Relaxed structures: Fm-3m Mg2Sn(111) on F-43m InP(111)B

3 cells of Mg2Sn(111) on 4 of InP(111)B, with [11-2] along [10-1]; the film is strained by +0.9% and +0.9% in the plane and −0.3% along its normal. The learned potential PET-MAD placed the film on the substrate, for up to three pairs of terminations. DFT then relaxed up to 6 Å on each side of the interface, with the rest of the substrate held and the rest of the film rigid, and the same atoms of each slab alone.

The interface (28 In, 36 Mg, 28 P and 18 Sn atoms), relaxed in r2SCAN+rVV10:
110
Lattice="8.3241 0 0 -4.162 7.2089 0 0 0 57.6" pbc="T T F"
In 4.173 2.575 6.513
In -2.222 5.916 6.512
In 2.248 5.921 6.511
P 0.015 0.289 6.628
P -1.818 3.456 6.627
P 1.844 3.461 6.624
P 0.013 7.205 6.696
In 0.009 0.018 9.216
In -2.058 3.595 9.216
In 2.071 3.595 9.213
In 0.01 7.208 9.306
P 2.083 1.206 10.104
P 6.259 1.204 10.104
P 0.007 4.796 10.104
P 4.169 4.805 10.085
In 2.081 1.202 12.644
In 6.243 1.202 12.644
In 0 4.806 12.644
In 4.162 4.806 12.644
P 0 2.403 13.494
P 4.162 2.403 13.494
P -2.081 6.007 13.494
P 2.081 6.007 13.494
In 0 2.403 16.043
In 4.162 2.403 16.043
In -2.081 6.007 16.043
In 2.081 6.007 16.043
P 0 0 16.892
P 4.162 0 16.892
P -2.081 3.604 16.892
P 2.081 3.604 16.892
In 0 0 19.441
In 4.162 0 19.441
In -2.081 3.604 19.441
In 2.081 3.604 19.441
P 2.081 1.202 20.29
P 6.243 1.202 20.29
P 0 4.806 20.29
P 4.162 4.806 20.29
In 2.081 1.202 22.839
In 6.243 1.202 22.839
In 0 4.806 22.839
In 4.162 4.806 22.839
P -0.013 2.413 23.686
P 4.16 2.385 23.684
P -2.081 6.006 23.703
P 2.097 6.012 23.682
In 4.187 2.28 26.229
In -0.133 2.432 26.231
In 2.153 6.099 26.225
In -2.095 6.003 26.261
P 2.072 3.605 26.886
P 0.055 0.089 27.187
P 6.115 3.614 27.195
P 0.033 7.099 27.189
In 2.075 3.623 29.372
Mg 0.466 0.816 29.572
Mg 5.275 3.6 29.58
Mg 0.453 6.382 29.578
Sn 3.367 1.358 30.912
Sn -0.531 3.609 30.912
Sn 3.361 5.848 30.911
Mg 6.227 1.211 31.806
Mg -2.089 6.012 31.806
Mg 2.062 3.601 32.21
Mg 3.438 1.219 33.875
Mg -0.691 3.602 33.875
Mg 3.436 5.983 33.877
Sn 6.225 1.202 34.883
Sn 2.063 3.605 34.883
Sn -2.099 6.008 34.883
Mg 0.675 1.203 35.848
Mg 4.837 3.605 35.848
Mg 0.675 6.008 35.848
Mg 6.224 1.201 37.797
Mg 2.062 3.604 37.797
Mg -2.1 6.007 37.797
Sn 0.676 1.202 38.762
Sn 4.838 3.605 38.762
Sn 0.676 6.008 38.762
Mg 3.45 1.203 39.727
Mg -0.712 3.605 39.727
Mg 3.45 6.008 39.727
Mg 0.675 1.201 41.676
Mg 4.837 3.604 41.676
Mg 0.675 6.007 41.676
Sn 3.45 1.202 42.641
Sn -0.712 3.605 42.641
Sn 3.45 6.008 42.641
Mg 6.224 1.203 43.606
Mg 2.062 3.605 43.606
Mg -2.1 6.008 43.606
Mg 3.45 1.201 45.555
Mg -0.712 3.604 45.555
Mg 3.45 6.007 45.555
Sn 6.225 1.202 46.519
Sn 2.063 3.605 46.519
Sn -2.099 6.008 46.519
Mg 0.677 1.201 47.518
Mg 4.839 3.604 47.518
Mg 0.677 6.007 47.518
Mg 6.223 1.199 49.407
Mg 2.061 3.602 49.407
Mg -2.101 6.005 49.407
Sn 0.67 1.199 50.488
Sn 4.831 3.602 50.488
Sn 0.669 6.005 50.488
Mg 3.446 1.201 51.117
Mg -0.716 3.604 51.117
Mg 3.446 6.007 51.117

The strained slab of Fm-3m Mg2Sn(111) alone (36 Mg and 18 Sn atoms), relaxed in r2SCAN+rVV10:
54
Lattice="8.3241 0 0 -4.162 7.2089 0 0 0 34.56" pbc="T T F"
Mg 0.664 1.196 6.872
Mg 4.826 3.599 6.867
Mg 0.663 6.001 6.866
Sn 3.438 1.194 7.493
Sn -0.724 3.596 7.493
Sn 3.439 6 7.494
Mg 6.212 1.196 8.572
Mg 2.054 3.6 8.574
Mg -2.105 5.999 8.573
Mg 3.44 1.197 10.46
Mg -0.721 3.599 10.46
Mg 3.44 6.004 10.457
Sn 6.213 1.197 11.46
Sn 2.051 3.6 11.46
Sn -2.111 6.003 11.46
Mg 0.663 1.198 12.425
Mg 4.825 3.601 12.425
Mg 0.663 6.004 12.425
Mg 6.213 1.197 14.374
Mg 2.051 3.6 14.374
Mg -2.111 6.003 14.374
Sn 0.664 1.197 15.338
Sn 4.826 3.6 15.338
Sn 0.664 6.003 15.338
Mg 3.438 1.198 16.304
Mg -0.724 3.601 16.304
Mg 3.438 6.004 16.304
Mg 0.663 1.197 18.253
Mg 4.825 3.6 18.253
Mg 0.663 6.003 18.253
Sn 3.439 1.197 19.217
Sn -0.723 3.6 19.217
Sn 3.439 6.003 19.217
Mg 6.213 1.198 20.182
Mg 2.051 3.601 20.182
Mg -2.111 6.004 20.182
Mg 3.438 1.197 22.131
Mg -0.724 3.6 22.131
Mg 3.438 6.003 22.131
Sn 6.213 1.197 23.096
Sn 2.051 3.6 23.096
Sn -2.111 6.003 23.096
Mg 0.666 1.196 24.094
Mg 4.828 3.599 24.094
Mg 0.666 6.002 24.094
Mg 6.212 1.195 25.983
Mg 2.049 3.598 25.983
Mg -2.113 6.001 25.983
Sn 0.658 1.195 27.065
Sn 4.82 3.598 27.065
Sn 0.658 6.001 27.065
Mg 3.434 1.196 27.694
Mg -0.728 3.599 27.694
Mg 3.434 6.002 27.694

The interface (28 In, 36 Mg, 28 P and 18 Sn atoms), relaxed in r2SCAN+rVV10:
110
Lattice="8.3241 0 0 -4.162 7.2089 0 0 0 60.48" pbc="T T F"
P -2.079 6.01 6.953
In -2.077 3.839 8.522
In -3.952 7.098 8.528
In -0.203 7.091 8.529
P 6.247 1.202 9.111
In 2.088 3.614 9.413
P 2.087 1.191 9.702
P -0.014 4.817 9.702
P 4.189 4.822 9.703
In 6.242 1.203 11.891
In 2.081 1.203 12.228
In 0.002 4.806 12.227
In 4.161 4.806 12.229
P 0 2.403 12.988
P 4.162 2.403 12.988
P -2.081 6.007 12.988
P 2.081 6.007 12.988
In 0 2.403 15.537
In 4.162 2.403 15.537
In -2.081 6.007 15.537
In 2.081 6.007 15.537
P 0 0 16.386
P 4.162 0 16.386
P -2.081 3.604 16.386
P 2.081 3.604 16.386
In 0 0 18.935
In 4.162 0 18.935
In -2.081 3.604 18.935
In 2.081 3.604 18.935
P 2.081 1.202 19.784
P 6.243 1.202 19.784
P 0 4.806 19.784
P 4.162 4.806 19.784
In 2.081 1.202 22.333
In 6.243 1.202 22.333
In 0 4.806 22.333
In 4.162 4.806 22.333
P 0 2.403 23.183
P 4.162 2.403 23.183
P -2.081 6.007 23.183
P 2.081 6.007 23.183
In 0.018 2.421 25.728
In 4.157 2.428 25.739
In -2.129 5.979 25.738
In 2.081 6.026 25.738
P -0.01 0.018 26.58
P -2.062 3.583 26.613
P 2.082 3.635 26.604
P -0.042 7.206 26.567
In 4.09 0.473 29.038
In 4.132 7.128 29.132
In -1.93 3.604 29.197
In 1.932 3.682 29.182
P 4.206 4.747 30.034
P 6.253 1.141 30.099
P 1.947 1.244 30.092
Mg 5.336 4.849 32.319
Mg 5.616 0.154 32.371
Mg 1.431 2.279 32.378
Sn -0.059 4.79 33.174
Sn 4.118 2.395 33.528
Sn 4.116 7.197 33.563
Mg 6.897 2.419 34.334
Mg 2.657 4.766 34.321
Mg -1.419 7.124 34.32
Mg -0.035 4.815 36.198
Mg 8.294 0.015 36.393
Mg 4.132 2.419 36.377
Sn 2.743 0.012 37.31
Sn 6.905 2.415 37.31
Sn 2.743 4.818 37.31
Mg 5.516 0.013 38.275
Mg 1.355 2.416 38.275
Mg 5.516 4.819 38.275
Mg 2.742 0.011 40.224
Mg 6.904 2.414 40.224
Mg 2.742 4.817 40.224
Sn 5.517 0.012 41.188
Sn 1.355 2.415 41.188
Sn 5.517 4.818 41.188
Mg 8.291 0.013 42.154
Mg 4.129 2.416 42.154
Mg -0.033 4.819 42.154
Mg 5.516 0.011 44.103
Mg 1.354 2.414 44.103
Mg 5.516 4.817 44.103
Sn 8.292 0.012 45.067
Sn 4.13 2.415 45.067
Sn -0.032 4.818 45.067
Mg 2.742 0.013 46.032
Mg 6.904 2.416 46.032
Mg 2.742 4.819 46.032
Mg 8.291 0.011 47.981
Mg 4.129 2.414 47.981
Mg -0.033 4.817 47.981
Sn 2.743 0.012 48.946
Sn 6.905 2.415 48.946
Sn 2.743 4.818 48.946
Mg 5.519 0.011 49.944
Mg 1.357 2.414 49.944
Mg 5.519 4.817 49.944
Mg 2.741 0.009 51.833
Mg 6.903 2.412 51.833
Mg 2.74 4.815 51.833
Sn 5.511 0.009 52.915
Sn 1.349 2.412 52.915
Sn 5.511 4.815 52.915
Mg 8.287 0.011 53.544
Mg 4.125 2.414 53.544
Mg -0.037 4.817 53.544
